Relaxed structures: Pnma NiGe(101) on P63/mmc InSe(0001)

2 cells of NiGe(101) on 4 of InSe(0001), with [010] along [1-100]; the film is strained by +2.6% and +1.8% in the plane and −1.3% along its normal. The learned potential PET-MAD placed the film on the substrate, for up to three pairs of terminations. DFT then relaxed up to 6 Å on each side of the interface, with the rest of the substrate held and the rest of the film rigid, and the same atoms of each slab alone.

The strained slab of Pnma NiGe(101) alone (24 Ge and 24 Ni atoms), relaxed in r2SCAN+rVV10:
48
Lattice="0 6.9726 0 -8.0513 0 0 0 0 23.04" pbc="T T F"
Ge -7.144 0.51 6.52
Ge -7.144 3.997 6.52
Ni -1.444 0.51 6.643
Ni -1.444 3.997 6.643
Ni -5.502 2.254 6.661
Ni -5.502 5.739 6.661
Ge -3.83 0.51 7.11
Ge -3.829 3.997 7.11
Ge -1.751 2.253 8.066
Ge -1.751 5.74 8.066
Ge -6.51 2.253 8.743
Ge -6.51 5.74 8.743
Ni -0.103 0.51 8.854
Ni -4.136 2.253 8.864
Ni -0.103 3.996 8.854
Ni -4.136 5.74 8.864
Ni -5.857 0.51 10.32
Ni -5.857 3.996 10.32
Ge -3.486 0.51 10.419
Ni -1.797 2.254 10.383
Ge -3.486 3.997 10.419
Ni -1.797 5.74 10.384
Ge -0.234 0.51 11.133
Ge -0.234 3.997 11.133
Ge -6.12 2.253 11.919
Ge -6.12 5.739 11.919
Ge -2.854 2.254 12.642
Ge -2.854 5.74 12.642
Ni -4.547 0.511 12.654
Ni -0.493 2.254 12.719
Ni -4.547 3.998 12.654
Ni -0.493 5.74 12.719
Ni -2.313 0.512 14.192
Ni -6.319 2.254 14.203
Ni -2.313 3.998 14.192
Ni -6.319 5.74 14.203
Ge -7.963 0.51 14.314
Ge -7.963 3.996 14.314
Ge -4.697 0.512 14.966
Ge -4.697 3.998 14.966
Ge -2.6 2.255 15.979
Ge -2.6 5.741 15.979
Ni -0.928 0.512 16.378
Ni -4.965 2.256 16.412
Ni -0.928 3.998 16.378
Ni -4.965 5.742 16.412
Ge -7.331 2.257 16.534
Ge -7.331 5.743 16.534

The interface (24 Ge, 24 In, 24 Ni and 24 Se atoms), relaxed in r2SCAN+rVV10:
96
Lattice="0 6.9726 0 -8.0513 0 0 0 0 50.4" pbc="T T F"
Se -8.045 2.33 7.646
Se -4.019 2.33 7.646
Se -6.032 5.816 7.646
Se -2.006 5.816 7.646
In -6.033 1.17 8.916
In -2.007 1.17 8.916
In -8.045 4.656 8.916
In -4.02 4.656 8.916
In -6.038 1.162 11.714
In -2.013 1.162 11.714
In -4.026 4.648 11.714
In 0 4.648 11.714
Se -4.026 2.324 12.981
Se 0 2.324 12.981
Se -6.038 5.81 12.981
Se -2.013 5.81 12.981
Se -6.038 1.162 16.11
Se -2.013 1.162 16.11
Se -4.026 4.648 16.11
Se 0 4.648 16.11
In -4.026 2.324 17.378
In 0 2.324 17.378
In -6.038 5.81 17.378
In -2.013 5.81 17.378
In -4.026 2.324 20.169
In 0 2.324 20.169
In -6.038 5.81 20.169
In -2.013 5.81 20.169
Se -6.038 1.162 21.436
Se -2.013 1.162 21.436
Se -4.026 4.648 21.436
Se 0 4.648 21.436
Se -4.026 2.324 24.565
Se 0 2.324 24.565
Se -6.038 5.81 24.565
Se -2.013 5.81 24.565
In -6.029 1.16 25.799
In -2.019 1.154 25.811
In -4.022 4.651 25.837
In -0.003 4.666 25.812
In -5.942 1.137 28.549
In -2.037 1.117 28.578
In -3.987 4.671 28.633
In -8.05 4.76 28.579
Se -8.009 2.343 29.644
Se -3.99 2.329 29.879
Se -6.012 5.834 29.891
Se -1.998 5.835 29.969
Ge -7.778 3.823 32.418
Ge -0.087 1.148 32.64
Ge -4.069 3.22 32.965
Ge -4.519 6.804 33.071
Ni -5.941 1.788 33.231
Ni -5.787 4.727 33.179
Ni -1.792 3.068 33.303
Ni -2.051 6.934 33.374
Ge -1.271 5.041 34.626
Ni -3.604 5.087 34.582
Ni -3.668 1.528 34.661
Ni -7.668 6.803 34.691
Ni -7.64 3.229 34.766
Ge -1.328 1.529 34.965
Ge -6.083 5.017 35.398
Ge -6.017 1.512 35.47
Ge -3.904 3.325 36.237
Ge -3.896 6.743 36.266
Ge -0.619 6.73 36.937
Ni -6.298 3.282 37.044
Ge -0.622 3.29 36.958
Ni -2.301 5.011 37.02
Ni -6.303 6.732 37.041
Ni -2.344 1.534 37.069
Ni -8.047 1.524 38.509
Ni -8.047 5.01 38.509
Ge -5.675 1.522 38.632
Ni -3.997 3.267 38.592
Ge -5.675 5.008 38.632
Ni -3.997 6.753 38.592
Ge -2.419 1.523 39.336
Ge -2.419 5.01 39.336
Ge -0.263 3.267 40.13
Ge -0.263 6.754 40.13
Ni -6.742 1.525 40.805
Ni -6.742 5.011 40.805
Ge -5.045 3.267 40.85
Ge -5.045 6.753 40.85
Ni -2.651 3.267 40.963
Ni -2.651 6.754 40.963
Ni -4.346 1.524 42.217
Ni -4.346 5.01 42.217
Ni -0.259 3.265 42.411
Ni -0.259 6.751 42.411
Ge -1.959 1.522 42.504
Ge -1.959 5.009 42.504
Ge -6.63 1.521 43.125
Ge -6.63 5.008 43.125

The strained slab of Pnma NiGe(101) alone (24 Ge and 24 Ni atoms), relaxed in r2SCAN+rVV10:
48
Lattice="0 6.9726 0 -8.0513 0 0 0 0 24" pbc="T T F"
Ge -7.782 3.834 6.609
Ge -0.148 1.22 6.872
Ge -4.114 3.277 7.203
Ge -4.574 6.845 7.34
Ni -5.986 1.845 7.475
Ni -1.834 3.155 7.526
Ni -5.835 4.771 7.451
Ni -2.108 0.04 7.683
Ni -3.731 1.602 8.929
Ni -3.651 5.141 8.851
Ge -1.312 5.106 8.865
Ni -7.692 3.308 8.992
Ni -7.736 6.905 8.956
Ge -1.388 1.639 9.216
Ge -6.075 1.591 9.719
Ge -6.158 5.097 9.657
Ge -3.97 3.397 10.498
Ge -3.954 6.811 10.524
Ge -0.686 3.367 11.205
Ge -0.69 6.811 11.191
Ni -2.412 1.614 11.324
Ni -6.37 3.359 11.296
Ni -2.366 5.085 11.277
Ni -6.374 6.813 11.294
Ni -0.085 1.602 12.765
Ni -4.086 3.345 12.848
Ni -0.085 5.089 12.765
Ni -4.086 6.832 12.848
Ge -5.763 1.601 12.888
Ge -5.763 5.087 12.888
Ge -2.508 1.602 13.591
Ge -2.508 5.089 13.591
Ge -0.352 3.346 14.386
Ge -0.352 6.833 14.386
Ni -6.831 1.604 15.061
Ge -5.134 3.345 15.106
Ni -6.831 5.09 15.061
Ge -5.134 6.832 15.106
Ni -2.74 3.346 15.219
Ni -2.74 6.832 15.219
Ni -4.435 1.602 16.473
Ni -4.435 5.089 16.473
Ni -0.348 3.344 16.666
Ni -0.348 6.83 16.666
Ge -2.048 1.601 16.76
Ge -2.048 5.088 16.76
Ge -6.718 1.6 17.381
Ge -6.718 5.087 17.381
